Relaxed structures from a DFT study of Co on Al's site in AlAs (F-43m)

They can include metastable forms and reference structures, such as a clean host or a free molecule. Learned potentials proposed many of the starting structures, and made any amorphous part.

The perfect supercell (108 Al and 108 As atoms), relaxed in DD-r2SCAN:
216
Lattice="0 0 17.0359 0 17.0361 0 -17.0361 0 0" pbc="T T T"
Al -11.357 0 0
Al -5.679 0 0
Al 0 0 0
Al -14.197 2.839 0
Al -8.518 2.839 0
Al -2.839 2.839 0
Al -11.357 5.679 0
Al -5.679 5.679 0
Al 0 5.679 0
Al -14.197 8.518 0
Al -8.518 8.518 0
Al -2.839 8.518 0
Al -11.357 11.357 0
Al -5.679 11.357 0
Al 0 11.357 0
Al -14.197 14.197 0
Al -8.518 14.197 0
Al -2.839 14.197 0
As -15.616 1.42 1.42
As -9.938 1.42 1.42
As -4.259 1.42 1.42
As -12.777 4.259 1.42
As -7.098 4.259 1.42
As -1.42 4.259 1.42
As -15.616 7.098 1.42
As -9.938 7.098 1.42
As -4.259 7.098 1.42
As -12.777 9.938 1.42
As -7.098 9.938 1.42
As -1.42 9.938 1.42
As -15.616 12.777 1.42
As -9.938 12.777 1.42
As -4.259 12.777 1.42
As -12.777 15.616 1.42
As -7.098 15.616 1.42
As -1.42 15.616 1.42
Al -14.197 0 2.839
Al -8.518 0 2.839
Al -2.839 0 2.839
Al -11.357 2.839 2.839
Al -5.679 2.839 2.839
Al 0 2.839 2.839
Al -14.197 5.679 2.839
Al -8.518 5.679 2.839
Al -2.839 5.679 2.839
Al -11.357 8.518 2.839
Al -5.679 8.518 2.839
Al 0 8.518 2.839
Al -14.197 11.357 2.839
Al -8.518 11.357 2.839
Al -2.839 11.357 2.839
Al -11.357 14.197 2.839
Al -5.679 14.197 2.839
Al 0 14.197 2.839
As -12.777 1.42 4.259
As -7.098 1.42 4.259
As -1.42 1.42 4.259
As -15.616 4.259 4.259
As -9.938 4.259 4.259
As -4.259 4.259 4.259
As -12.777 7.098 4.259
As -7.098 7.098 4.259
As -1.42 7.098 4.259
As -15.616 9.938 4.259
As -9.938 9.938 4.259
As -4.259 9.938 4.259
As -12.777 12.777 4.259
As -7.098 12.777 4.259
As -1.42 12.777 4.259
As -15.616 15.616 4.259
As -9.938 15.616 4.259
As -4.259 15.616 4.259
Al -11.357 0 5.679
Al -5.679 0 5.679
Al 0 0 5.679
Al -14.197 2.839 5.679
Al -8.518 2.839 5.679
Al -2.839 2.839 5.679
Al -11.357 5.679 5.679
Al -5.679 5.679 5.679
Al 0 5.679 5.679
Al -14.197 8.518 5.679
Al -8.518 8.518 5.679
Al -2.839 8.518 5.679
Al -11.357 11.357 5.679
Al -5.679 11.357 5.679
Al 0 11.357 5.679
Al -14.197 14.197 5.679
Al -8.518 14.197 5.679
Al -2.839 14.197 5.679
As -15.616 1.42 7.098
As -9.938 1.42 7.098
As -4.259 1.42 7.098
As -12.777 4.259 7.098
As -7.098 4.259 7.098
As -1.42 4.259 7.098
As -15.616 7.098 7.098
As -9.938 7.098 7.098
As -4.259 7.098 7.098
As -12.777 9.938 7.098
As -7.098 9.938 7.098
As -1.42 9.938 7.098
As -15.616 12.777 7.098
As -9.938 12.777 7.098
As -4.259 12.777 7.098
As -12.777 15.616 7.098
As -7.098 15.616 7.098
As -1.42 15.616 7.098
Al -14.197 0 8.518
Al -8.518 0 8.518
Al -2.839 0 8.518
Al -11.357 2.839 8.518
Al -5.679 2.839 8.518
Al 0 2.839 8.518
Al -14.197 5.679 8.518
Al -8.518 5.679 8.518
Al -2.839 5.679 8.518
Al -11.357 8.518 8.518
Al -5.679 8.518 8.518
Al 0 8.518 8.518
Al -14.197 11.357 8.518
Al -8.518 11.357 8.518
Al -2.839 11.357 8.518
Al -11.357 14.197 8.518
Al -5.679 14.197 8.518
Al 0 14.197 8.518
As -12.777 1.42 9.938
As -7.098 1.42 9.938
As -1.42 1.42 9.938
As -15.616 4.259 9.938
As -9.938 4.259 9.938
As -4.259 4.259 9.938
As -12.777 7.098 9.938
As -7.098 7.098 9.938
As -1.42 7.098 9.938
As -15.616 9.938 9.938
As -9.938 9.938 9.938
As -4.259 9.938 9.938
As -12.777 12.777 9.938
As -7.098 12.777 9.938
As -1.42 12.777 9.938
As -15.616 15.616 9.938
As -9.938 15.616 9.938
As -4.259 15.616 9.938
Al -11.357 0 11.357
Al -5.679 0 11.357
Al 0 0 11.357
Al -14.197 2.839 11.357
Al -8.518 2.839 11.357
Al -2.839 2.839 11.357
Al -11.357 5.679 11.357
Al -5.679 5.679 11.357
Al 0 5.679 11.357
Al -14.197 8.518 11.357
Al -8.518 8.518 11.357
Al -2.839 8.518 11.357
Al -11.357 11.357 11.357
Al -5.679 11.357 11.357
Al 0 11.357 11.357
Al -14.197 14.197 11.357
Al -8.518 14.197 11.357
Al -2.839 14.197 11.357
As -15.616 1.42 12.777
As -9.938 1.42 12.777
As -4.259 1.42 12.777
As -12.777 4.259 12.777
As -7.098 4.259 12.777
As -1.42 4.259 12.777
As -15.616 7.098 12.777
As -9.938 7.098 12.777
As -4.259 7.098 12.777
As -12.777 9.938 12.777
As -7.098 9.938 12.777
As -1.42 9.938 12.777
As -15.616 12.777 12.777
As -9.938 12.777 12.777
As -4.259 12.777 12.777
As -12.777 15.616 12.777
As -7.098 15.616 12.777
As -1.42 15.616 12.777
Al -14.197 0 14.197
Al -8.518 0 14.197
Al -2.839 0 14.197
Al -11.357 2.839 14.197
Al -5.679 2.839 14.197
Al 0 2.839 14.197
Al -14.197 5.679 14.197
Al -8.518 5.679 14.197
Al -2.839 5.679 14.197
Al -11.357 8.518 14.197
Al -5.679 8.518 14.197
Al 0 8.518 14.197
Al -14.197 11.357 14.197
Al -8.518 11.357 14.197
Al -2.839 11.357 14.197
Al -11.357 14.197 14.197
Al -5.679 14.197 14.197
Al 0 14.197 14.197
As -12.777 1.42 15.616
As -7.098 1.42 15.616
As -1.42 1.42 15.616
As -15.616 4.259 15.616
As -9.938 4.259 15.616
As -4.259 4.259 15.616
As -12.777 7.098 15.616
As -7.098 7.098 15.616
As -1.42 7.098 15.616
As -15.616 9.938 15.616
As -9.938 9.938 15.616
As -4.259 9.938 15.616
As -12.777 12.777 15.616
As -7.098 12.777 15.616
As -1.42 12.777 15.616
As -15.616 15.616 15.616
As -9.938 15.616 15.616
As -4.259 15.616 15.616

The perfect supercell (108 Al and 108 As atoms), relaxed in HISS:
216
Lattice="0 0 17.0359 0 17.0361 0 -17.0361 0 0" pbc="T T T"
Al -11.357 0 0
Al -5.679 0 0
Al 0 0 0
Al -14.197 2.839 0
Al -8.518 2.839 0
Al -2.839 2.839 0
Al -11.357 5.679 0
Al -5.679 5.679 0
Al 0 5.679 0
Al -14.197 8.518 0
Al -8.518 8.518 0
Al -2.839 8.518 0
Al -11.357 11.357 0
Al -5.679 11.357 0
Al 0 11.357 0
Al -14.197 14.197 0
Al -8.518 14.197 0
Al -2.839 14.197 0
As -15.616 1.42 1.42
As -9.938 1.42 1.42
As -4.259 1.42 1.42
As -12.777 4.259 1.42
As -7.098 4.259 1.42
As -1.42 4.259 1.42
As -15.616 7.098 1.42
As -9.938 7.098 1.42
As -4.259 7.098 1.42
As -12.777 9.938 1.42
As -7.098 9.938 1.42
As -1.42 9.938 1.42
As -15.616 12.777 1.42
As -9.938 12.777 1.42
As -4.259 12.777 1.42
As -12.777 15.616 1.42
As -7.098 15.616 1.42
As -1.42 15.616 1.42
Al -14.197 0 2.839
Al -8.518 0 2.839
Al -2.839 0 2.839
Al -11.357 2.839 2.839
Al -5.679 2.839 2.839
Al 0 2.839 2.839
Al -14.197 5.679 2.839
Al -8.518 5.679 2.839
Al -2.839 5.679 2.839
Al -11.357 8.518 2.839
Al -5.679 8.518 2.839
Al 0 8.518 2.839
Al -14.197 11.357 2.839
Al -8.518 11.357 2.839
Al -2.839 11.357 2.839
Al -11.357 14.197 2.839
Al -5.679 14.197 2.839
Al 0 14.197 2.839
As -12.777 1.42 4.259
As -7.098 1.42 4.259
As -1.42 1.42 4.259
As -15.616 4.259 4.259
As -9.938 4.259 4.259
As -4.259 4.259 4.259
As -12.777 7.098 4.259
As -7.098 7.098 4.259
As -1.42 7.098 4.259
As -15.616 9.938 4.259
As -9.938 9.938 4.259
As -4.259 9.938 4.259
As -12.777 12.777 4.259
As -7.098 12.777 4.259
As -1.42 12.777 4.259
As -15.616 15.616 4.259
As -9.938 15.616 4.259
As -4.259 15.616 4.259
Al -11.357 0 5.679
Al -5.679 0 5.679
Al 0 0 5.679
Al -14.197 2.839 5.679
Al -8.518 2.839 5.679
Al -2.839 2.839 5.679
Al -11.357 5.679 5.679
Al -5.679 5.679 5.679
Al 0 5.679 5.679
Al -14.197 8.518 5.679
Al -8.518 8.518 5.679
Al -2.839 8.518 5.679
Al -11.357 11.357 5.679
Al -5.679 11.357 5.679
Al 0 11.357 5.679
Al -14.197 14.197 5.679
Al -8.518 14.197 5.679
Al -2.839 14.197 5.679
As -15.616 1.42 7.098
As -9.938 1.42 7.098
As -4.259 1.42 7.098
As -12.777 4.259 7.098
As -7.098 4.259 7.098
As -1.42 4.259 7.098
As -15.616 7.098 7.098
As -9.938 7.098 7.098
As -4.259 7.098 7.098
As -12.777 9.938 7.098
As -7.098 9.938 7.098
As -1.42 9.938 7.098
As -15.616 12.777 7.098
As -9.938 12.777 7.098
As -4.259 12.777 7.098
As -12.777 15.616 7.098
As -7.098 15.616 7.098
As -1.42 15.616 7.098
Al -14.197 0 8.518
Al -8.518 0 8.518
Al -2.839 0 8.518
Al -11.357 2.839 8.518
Al -5.679 2.839 8.518
Al 0 2.839 8.518
Al -14.197 5.679 8.518
Al -8.518 5.679 8.518
Al -2.839 5.679 8.518
Al -11.357 8.518 8.518
Al -5.679 8.518 8.518
Al 0 8.518 8.518
Al -14.197 11.357 8.518
Al -8.518 11.357 8.518
Al -2.839 11.357 8.518
Al -11.357 14.197 8.518
Al -5.679 14.197 8.518
Al 0 14.197 8.518
As -12.777 1.42 9.938
As -7.098 1.42 9.938
As -1.42 1.42 9.938
As -15.616 4.259 9.938
As -9.938 4.259 9.938
As -4.259 4.259 9.938
As -12.777 7.098 9.938
As -7.098 7.098 9.938
As -1.42 7.098 9.938
As -15.616 9.938 9.938
As -9.938 9.938 9.938
As -4.259 9.938 9.938
As -12.777 12.777 9.938
As -7.098 12.777 9.938
As -1.42 12.777 9.938
As -15.616 15.616 9.938
As -9.938 15.616 9.938
As -4.259 15.616 9.938
Al -11.357 0 11.357
Al -5.679 0 11.357
Al 0 0 11.357
Al -14.197 2.839 11.357
Al -8.518 2.839 11.357
Al -2.839 2.839 11.357
Al -11.357 5.679 11.357
Al -5.679 5.679 11.357
Al 0 5.679 11.357
Al -14.197 8.518 11.357
Al -8.518 8.518 11.357
Al -2.839 8.518 11.357
Al -11.357 11.357 11.357
Al -5.679 11.357 11.357
Al 0 11.357 11.357
Al -14.197 14.197 11.357
Al -8.518 14.197 11.357
Al -2.839 14.197 11.357
As -15.616 1.42 12.777
As -9.938 1.42 12.777
As -4.259 1.42 12.777
As -12.777 4.259 12.777
As -7.098 4.259 12.777
As -1.42 4.259 12.777
As -15.616 7.098 12.777
As -9.938 7.098 12.777
As -4.259 7.098 12.777
As -12.777 9.938 12.777
As -7.098 9.938 12.777
As -1.42 9.938 12.777
As -15.616 12.777 12.777
As -9.938 12.777 12.777
As -4.259 12.777 12.777
As -12.777 15.616 12.777
As -7.098 15.616 12.777
As -1.42 15.616 12.777
Al -14.197 0 14.197
Al -8.518 0 14.197
Al -2.839 0 14.197
Al -11.357 2.839 14.197
Al -5.679 2.839 14.197
Al 0 2.839 14.197
Al -14.197 5.679 14.197
Al -8.518 5.679 14.197
Al -2.839 5.679 14.197
Al -11.357 8.518 14.197
Al -5.679 8.518 14.197
Al 0 8.518 14.197
Al -14.197 11.357 14.197
Al -8.518 11.357 14.197
Al -2.839 11.357 14.197
Al -11.357 14.197 14.197
Al -5.679 14.197 14.197
Al 0 14.197 14.197
As -12.777 1.42 15.616
As -7.098 1.42 15.616
As -1.42 1.42 15.616
As -15.616 4.259 15.616
As -9.938 4.259 15.616
As -4.259 4.259 15.616
As -12.777 7.098 15.616
As -7.098 7.098 15.616
As -1.42 7.098 15.616
As -15.616 9.938 15.616
As -9.938 9.938 15.616
As -4.259 9.938 15.616
As -12.777 12.777 15.616
As -7.098 12.777 15.616
As -1.42 12.777 15.616
As -15.616 15.616 15.616
As -9.938 15.616 15.616
As -4.259 15.616 15.616

The perfect supercell (108 Al and 108 As atoms), relaxed in r2SCAN:
216
Lattice="0 0 17.0359 0 17.0361 0 -17.0361 0 0" pbc="T T T"
Al -11.357 0 0
Al -5.679 0 0
Al 0 0 0
Al -14.197 2.839 0
Al -8.518 2.839 0
Al -2.839 2.839 0
Al -11.357 5.679 0
Al -5.679 5.679 0
Al 0 5.679 0
Al -14.197 8.518 0
Al -8.518 8.518 0
Al -2.839 8.518 0
Al -11.357 11.357 0
Al -5.679 11.357 0
Al 0 11.357 0
Al -14.197 14.197 0
Al -8.518 14.197 0
Al -2.839 14.197 0
As -15.616 1.42 1.42
As -9.938 1.42 1.42
As -4.259 1.42 1.42
As -12.777 4.259 1.42
As -7.098 4.259 1.42
As -1.42 4.259 1.42
As -15.616 7.098 1.42
As -9.938 7.098 1.42
As -4.259 7.098 1.42
As -12.777 9.938 1.42
As -7.098 9.938 1.42
As -1.42 9.938 1.42
As -15.616 12.777 1.42
As -9.938 12.777 1.42
As -4.259 12.777 1.42
As -12.777 15.616 1.42
As -7.098 15.616 1.42
As -1.42 15.616 1.42
Al -14.197 0 2.839
Al -8.518 0 2.839
Al -2.839 0 2.839
Al -11.357 2.839 2.839
Al -5.679 2.839 2.839
Al 0 2.839 2.839
Al -14.197 5.679 2.839
Al -8.518 5.679 2.839
Al -2.839 5.679 2.839
Al -11.357 8.518 2.839
Al -5.679 8.518 2.839
Al 0 8.518 2.839
Al -14.197 11.357 2.839
Al -8.518 11.357 2.839
Al -2.839 11.357 2.839
Al -11.357 14.197 2.839
Al -5.679 14.197 2.839
Al 0 14.197 2.839
As -12.777 1.42 4.259
As -7.098 1.42 4.259
As -1.42 1.42 4.259
As -15.616 4.259 4.259
As -9.938 4.259 4.259
As -4.259 4.259 4.259
As -12.777 7.098 4.259
As -7.098 7.098 4.259
As -1.42 7.098 4.259
As -15.616 9.938 4.259
As -9.938 9.938 4.259
As -4.259 9.938 4.259
As -12.777 12.777 4.259
As -7.098 12.777 4.259
As -1.42 12.777 4.259
As -15.616 15.616 4.259
As -9.938 15.616 4.259
As -4.259 15.616 4.259
Al -11.357 0 5.679
Al -5.679 0 5.679
Al 0 0 5.679
Al -14.197 2.839 5.679
Al -8.518 2.839 5.679
Al -2.839 2.839 5.679
Al -11.357 5.679 5.679
Al -5.679 5.679 5.679
Al 0 5.679 5.679
Al -14.197 8.518 5.679
Al -8.518 8.518 5.679
Al -2.839 8.518 5.679
Al -11.357 11.357 5.679
Al -5.679 11.357 5.679
Al 0 11.357 5.679
Al -14.197 14.197 5.679
Al -8.518 14.197 5.679
Al -2.839 14.197 5.679
As -15.616 1.42 7.098
As -9.938 1.42 7.098
As -4.259 1.42 7.098
As -12.777 4.259 7.098
As -7.098 4.259 7.098
As -1.42 4.259 7.098
As -15.616 7.098 7.098
As -9.938 7.098 7.098
As -4.259 7.098 7.098
As -12.777 9.938 7.098
As -7.098 9.938 7.098
As -1.42 9.938 7.098
As -15.616 12.777 7.098
As -9.938 12.777 7.098
As -4.259 12.777 7.098
As -12.777 15.616 7.098
As -7.098 15.616 7.098
As -1.42 15.616 7.098
Al -14.197 0 8.518
Al -8.518 0 8.518
Al -2.839 0 8.518
Al -11.357 2.839 8.518
Al -5.679 2.839 8.518
Al 0 2.839 8.518
Al -14.197 5.679 8.518
Al -8.518 5.679 8.518
Al -2.839 5.679 8.518
Al -11.357 8.518 8.518
Al -5.679 8.518 8.518
Al 0 8.518 8.518
Al -14.197 11.357 8.518
Al -8.518 11.357 8.518
Al -2.839 11.357 8.518
Al -11.357 14.197 8.518
Al -5.679 14.197 8.518
Al 0 14.197 8.518
As -12.777 1.42 9.938
As -7.098 1.42 9.938
As -1.42 1.42 9.938
As -15.616 4.259 9.938
As -9.938 4.259 9.938
As -4.259 4.259 9.938
As -12.777 7.098 9.938
As -7.098 7.098 9.938
As -1.42 7.098 9.938
As -15.616 9.938 9.938
As -9.938 9.938 9.938
As -4.259 9.938 9.938
As -12.777 12.777 9.938
As -7.098 12.777 9.938
As -1.42 12.777 9.938
As -15.616 15.616 9.938
As -9.938 15.616 9.938
As -4.259 15.616 9.938
Al -11.357 0 11.357
Al -5.679 0 11.357
Al 0 0 11.357
Al -14.197 2.839 11.357
Al -8.518 2.839 11.357
Al -2.839 2.839 11.357
Al -11.357 5.679 11.357
Al -5.679 5.679 11.357
Al 0 5.679 11.357
Al -14.197 8.518 11.357
Al -8.518 8.518 11.357
Al -2.839 8.518 11.357
Al -11.357 11.357 11.357
Al -5.679 11.357 11.357
Al 0 11.357 11.357
Al -14.197 14.197 11.357
Al -8.518 14.197 11.357
Al -2.839 14.197 11.357
As -15.616 1.42 12.777
As -9.938 1.42 12.777
As -4.259 1.42 12.777
As -12.777 4.259 12.777
As -7.098 4.259 12.777
As -1.42 4.259 12.777
As -15.616 7.098 12.777
As -9.938 7.098 12.777
As -4.259 7.098 12.777
As -12.777 9.938 12.777
As -7.098 9.938 12.777
As -1.42 9.938 12.777
As -15.616 12.777 12.777
As -9.938 12.777 12.777
As -4.259 12.777 12.777
As -12.777 15.616 12.777
As -7.098 15.616 12.777
As -1.42 15.616 12.777
Al -14.197 0 14.197
Al -8.518 0 14.197
Al -2.839 0 14.197
Al -11.357 2.839 14.197
Al -5.679 2.839 14.197
Al 0 2.839 14.197
Al -14.197 5.679 14.197
Al -8.518 5.679 14.197
Al -2.839 5.679 14.197
Al -11.357 8.518 14.197
Al -5.679 8.518 14.197
Al 0 8.518 14.197
Al -14.197 11.357 14.197
Al -8.518 11.357 14.197
Al -2.839 11.357 14.197
Al -11.357 14.197 14.197
Al -5.679 14.197 14.197
Al 0 14.197 14.197
As -12.777 1.42 15.616
As -7.098 1.42 15.616
As -1.42 1.42 15.616
As -15.616 4.259 15.616
As -9.938 4.259 15.616
As -4.259 4.259 15.616
As -12.777 7.098 15.616
As -7.098 7.098 15.616
As -1.42 7.098 15.616
As -15.616 9.938 15.616
As -9.938 9.938 15.616
As -4.259 9.938 15.616
As -12.777 12.777 15.616
As -7.098 12.777 15.616
As -1.42 12.777 15.616
As -15.616 15.616 15.616
As -9.938 15.616 15.616
As -4.259 15.616 15.616

The perfect supercell (32 Al and 32 As atoms), relaxed in HSE06:
64
Lattice="0 0 11.3573 0 11.3574 0 -11.3574 0 0" pbc="T T T"
Al -5.678 -0.001 0.001
Al 0.001 -0.001 0.001
Al -8.517 2.839 0.001
Al -2.839 2.839 0.001
Al -5.678 5.678 0.001
Al 0.001 5.678 0.001
Al -8.517 8.517 0.001
Al -2.839 8.517 0.001
As -9.938 1.42 1.419
As -4.26 1.42 1.419
As -7.099 4.26 1.419
As -1.42 4.26 1.419
As -9.938 7.099 1.419
As -4.26 7.099 1.419
As -7.099 9.938 1.419
As -1.42 9.938 1.419
Al -8.517 -0.001 2.84
Al -2.839 -0.001 2.84
Al -5.678 2.839 2.84
Al 0.001 2.839 2.84
Al -8.517 5.678 2.84
Al -2.839 5.678 2.84
Al -5.678 8.517 2.84
Al 0.001 8.517 2.84
As -7.099 1.42 4.258
As -1.42 1.42 4.258
As -9.938 4.26 4.258
As -4.26 4.26 4.258
As -7.099 7.099 4.258
As -1.42 7.099 4.258
As -9.938 9.938 4.258
As -4.26 9.938 4.258
Al -5.678 -0.001 5.679
Al 0.001 -0.001 5.679
Al -8.517 2.839 5.679
Al -2.839 2.839 5.679
Al -5.678 5.678 5.679
Al 0.001 5.678 5.679
Al -8.517 8.517 5.679
Al -2.839 8.517 5.679
As -9.938 1.42 7.098
As -4.26 1.42 7.098
As -7.099 4.26 7.098
As -1.42 4.26 7.098
As -9.938 7.099 7.098
As -4.26 7.099 7.098
As -7.099 9.938 7.098
As -1.42 9.938 7.098
Al -8.517 -0.001 8.519
Al -2.839 -0.001 8.519
Al -5.678 2.839 8.519
Al 0.001 2.839 8.519
Al -8.517 5.678 8.519
Al -2.839 5.678 8.519
Al -5.678 8.517 8.519
Al 0.001 8.517 8.519
As -7.099 1.42 9.937
As -1.42 1.42 9.937
As -9.938 4.26 9.937
As -4.26 4.26 9.937
As -7.099 7.099 9.937
As -1.42 7.099 9.937
As -9.938 9.938 9.937
As -4.26 9.938 9.937
